Relaxed surfaces of LiCu3Ni2 (P4mm)

Miller indices refer to the conventional cell with roughly a = 3.5 Å, c = 10.6 Å. A slab's termination, or an adsorbate's site, needn't be the most stable one. Unless it was free, the lattice is the bulk crystal's, which may come from another functional.

A (113) slab (24 Cu, 8 Li and 16 Ni atoms, net moment 7.9 μB), relaxed in RPBE with the first 24 atoms held:
48
Lattice="5.1259 0 0 2.563 13.4086 0 0 0 20.539" pbc="T T F"
Li 2.563 0.137 5.508
Li 5.126 8.98 5.579
Cu 1.262 2.457 5.841
Cu 3.864 2.457 5.841
Cu 5.126 0.159 5.922
Ni 2.563 4.646 5.895
Ni 5.126 4.674 5.88
Ni 1.29 6.748 5.975
Ni 3.836 6.748 5.975
Cu 2.563 8.975 5.96
Cu 3.812 11.253 5.964
Cu 6.44 11.253 5.964
Cu 1.281 3.9 7.92
Cu 3.844 3.9 7.92
Ni 2.563 6.121 7.93
Ni 5.126 6.113 7.935
Cu 2.563 1.619 7.952
Li 5.126 1.612 7.957
Ni 3.844 8.231 8.017
Ni 6.407 8.231 8.017
Li 2.563 10.464 8.018
Cu 5.126 10.462 8.02
Cu 3.844 12.745 7.986
Cu 6.407 12.745 7.986
Li 2.563 3.095 10.023
Cu 1.268 5.371 10.045
Cu 3.857 5.371 10.045
Ni 2.562 7.58 10.012
Ni 5.125 7.58 10.023
Cu 1.265 0.806 10.086
Cu 3.86 0.806 10.086
Cu 5.126 3.131 10.105
Ni 3.843 9.704 10.076
Ni 6.408 9.704 10.076
Li 5.125 11.936 10.075
Cu 2.562 11.978 10.122
Cu 1.318 2.304 12.114
Cu 3.807 2.304 12.114
Cu 2.563 4.587 12.099
Cu 3.83 6.876 12.098
Cu 6.42 6.876 12.098
Ni 5.125 9.04 12.07
Ni 2.563 9.074 12.058
Ni 3.874 11.131 12.091
Ni 6.377 11.131 12.091
Cu 5.126 13.374 12.132
Li 5.125 4.589 12.566
Li 2.563 13.386 12.56

A (113) slab with O added as an adsorbate (24 Cu, 8 Li, 16 Ni and 1 O atoms, net moment 8.5 μB), relaxed in RPBE with the first 24 atoms held:
49
Lattice="5.1259 0 0 2.563 13.4086 0 0 0 20.539" pbc="T T F"
Li 2.563 0.137 5.508
Li 5.126 8.98 5.579
Cu 1.262 2.457 5.841
Cu 3.863 2.457 5.841
Cu 5.126 0.159 5.922
Ni 2.563 4.646 5.895
Ni 5.126 4.674 5.88
Ni 1.29 6.748 5.975
Ni 3.836 6.748 5.975
Cu 2.563 8.975 5.96
Cu 3.811 11.253 5.964
Cu 6.44 11.253 5.964
Cu 1.281 3.9 7.92
Cu 3.844 3.9 7.92
Ni 2.563 6.121 7.93
Ni 5.126 6.113 7.935
Cu 2.563 1.619 7.952
Li 5.126 1.612 7.957
Ni 3.844 8.231 8.017
Ni 6.407 8.231 8.017
Li 2.563 10.464 8.018
Cu 5.126 10.462 8.02
Cu 3.844 12.745 7.986
Cu 6.407 12.745 7.986
Li 2.563 3.101 10.01
Cu 1.268 5.369 10.042
Cu 3.857 5.369 10.042
Ni 2.563 7.578 10.003
Ni 5.126 7.584 10.029
Cu 1.261 0.803 10.074
Cu 3.865 0.803 10.074
Cu 5.126 3.137 10.09
Ni 3.842 9.717 10.086
Ni 6.409 9.717 10.086
Li 5.126 11.916 10.112
Cu 2.563 11.958 10.126
Ni 2.563 8.985 12.022
Cu 2.563 0.013 12.098
Cu 1.316 2.307 12.094
Cu 3.809 2.307 12.094
Cu 2.563 4.576 12.097
Cu 3.837 6.839 12.096
Cu 6.414 6.839 12.096
Ni 5.126 9.015 12.051
Ni 3.895 11.107 12.245
Ni 6.356 11.107 12.245
Li 5.126 4.57 12.6
Li 5.126 0.079 12.88
O 2.563 11.723 13.298

A (113) slab with O added as an adsorbate (24 Cu, 8 Li, 16 Ni and 1 O atoms, net moment 8.5 μB), relaxed in RPBE with the first 24 atoms held:
49
Lattice="5.1259 0 0 2.563 13.4086 0 0 0 20.539" pbc="T T F"
Li 5.126 4.582 5.514
Li 2.563 13.385 5.499
Cu 1.314 2.304 5.928
Cu 3.812 2.304 5.928
Cu 2.563 4.59 5.944
Cu 3.833 6.866 5.941
Cu 6.419 6.866 5.941
Ni 5.126 9.032 5.937
Ni 2.563 9.066 5.947
Ni 3.873 11.128 5.918
Ni 6.378 11.128 5.918
Cu 5.126 13.377 5.891
Ni 3.844 9.7 7.922
Ni 6.407 9.7 7.922
Cu 2.563 11.932 7.92
Li 5.126 11.933 7.921
Cu 1.281 0.806 7.954
Cu 3.844 0.806 7.954
Li 2.563 3.082 7.982
Cu 5.126 3.089 7.987
Cu 1.281 5.37 8.02
Cu 3.844 5.37 8.02
Ni 2.563 7.583 8.004
Ni 5.126 7.59 8.009
Ni 3.857 8.224 10.028
Ni 6.395 8.224 10.028
Li 2.563 10.476 9.968
Cu 2.563 1.586 10.127
Li 5.126 1.631 10.078
Cu 1.286 3.889 10.054
Cu 3.84 3.889 10.054
Ni 2.563 6.134 10.095
Ni 5.126 6.105 10.088
Cu 5.126 10.414 10.101
Cu 3.862 12.765 10.051
Cu 6.389 12.765 10.051
Cu 2.563 9.068 12.01
Cu 5.126 0.178 12.109
Ni 5.126 4.612 12.075
Ni 2.563 4.651 12.064
Ni 1.316 6.793 12.143
Ni 3.81 6.793 12.143
Cu 3.811 11.291 12.076
Cu 6.44 11.291 12.076
Cu 1.269 2.459 12.178
Cu 3.857 2.459 12.178
Li 2.563 0.149 12.591
Li 5.126 9.074 12.915
O 5.126 7.28 13.285

A (113) slab with O added as an adsorbate (24 Cu, 8 Li, 16 Ni and 1 O atoms, net moment 7.6 μB), relaxed in RPBE with the first 24 atoms held:
49
Lattice="5.1259 0 0 2.563 13.4086 0 0 0 20.539" pbc="T T F"
Li 5.126 4.582 5.514
Li 2.563 13.385 5.499
Cu 1.314 2.304 5.928
Cu 3.812 2.304 5.928
Cu 2.563 4.59 5.944
Cu 3.833 6.866 5.941
Cu 6.419 6.866 5.941
Ni 5.126 9.032 5.937
Ni 2.563 9.066 5.947
Ni 3.873 11.128 5.918
Ni 6.378 11.128 5.918
Cu 5.126 13.377 5.891
Ni 3.844 9.7 7.922
Ni 6.407 9.7 7.922
Cu 2.563 11.932 7.92
Li 5.126 11.933 7.921
Cu 1.281 0.806 7.954
Cu 3.844 0.806 7.954
Li 2.563 3.082 7.982
Cu 5.126 3.089 7.987
Cu 1.281 5.37 8.02
Cu 3.844 5.37 8.02
Ni 2.563 7.583 8.004
Ni 5.126 7.59 8.009
Ni 5.128 6.11 10.044
Ni 3.861 8.229 10.039
Ni 6.394 8.23 10.04
Li 2.567 10.464 9.979
Cu 2.566 1.592 10.138
Li 5.13 1.617 10.082
Cu 1.264 3.895 10.085
Cu 3.867 3.893 10.084
Ni 2.566 6.114 10.054
Cu 5.129 10.417 10.088
Cu 3.866 12.754 10.06
Cu 6.393 12.754 10.058
Cu 2.568 9.024 12.049
Cu 5.132 0.152 12.115
Ni 2.567 4.586 12.053
Ni 1.363 6.783 12.076
Ni 3.772 6.785 12.077
Cu 3.819 11.25 12.086
Cu 6.443 11.25 12.086
Cu 1.256 2.457 12.189
Cu 3.88 2.455 12.188
Ni 5.129 4.677 12.249
Li 2.568 0.139 12.566
Li 5.131 8.914 12.676
O 5.13 6.317 13.217
